Relaxed structures: BaCu4Se3

In BaCu4Se3, every Cu atom was replaced by Li, Ag or Au. Each began in the structure of BaCu4Se3, and the atoms and the lattice relaxed within its symmetry.

BaCu4Se3 (Cmcm), relaxed in PBEsol (VASP):
{"group": "Cmcm", "cell": {"a": 4.06, "b": 14.829, "c": 10.214}, "sites": [["Ba", "4c", 0, 0.24, 0.75], ["Cu", "8f", 0, 0.0001, 0.124], ["Cu", "8f", 0, 0.4151, 0.0099], ["Se", "4c", 0, 0.443, 0.25], ["Se", "8f", 0, 0.155, 0.0519]]}

BaLi4Se3 (Cmcm), relaxed in PBEsol (VASP):
{"group": "Cmcm", "cell": {"a": 4.276, "b": 13.454, "c": 11.764}, "sites": [["Ba", "4c", 0, 0.2994, 0.75], ["Li", "8f", 0, 0.0366, 0.626], ["Li", "8f", 0, 0.3282, 0.0483], ["Se", "4c", 0, 0.4044, 0.25], ["Se", "8f", 0, 0.1385, 0.0578]]}

BaAg4Se3 (Cmcm), relaxed in PBEsol (VASP):
{"group": "Cmcm", "cell": {"a": 4.423, "b": 14.938, "c": 11.103}, "sites": [["Ag", "8f", 0, 0.0006, 0.126], ["Ag", "8f", 0, 0.4034, 0.0086], ["Ba", "4c", 0, 0.2429, 0.75], ["Se", "4c", 0, 0.4287, 0.25], ["Se", "8f", 0, 0.1682, 0.0592]]}

BaAu4Se3 (Cmcm), relaxed in PBEsol (VASP):
{"group": "Cmcm", "cell": {"a": 3.968, "b": 16.806, "c": 11.059}, "sites": [["Au", "8f", 0, 0.0144, 0.6236], ["Au", "8f", 0, 0.4129, 0.553], ["Ba", "4c", 0, 0.2396, 0.75], ["Se", "4c", 0, 0.4201, 0.25], ["Se", "8f", 0, 0.1811, 0.0436]]}
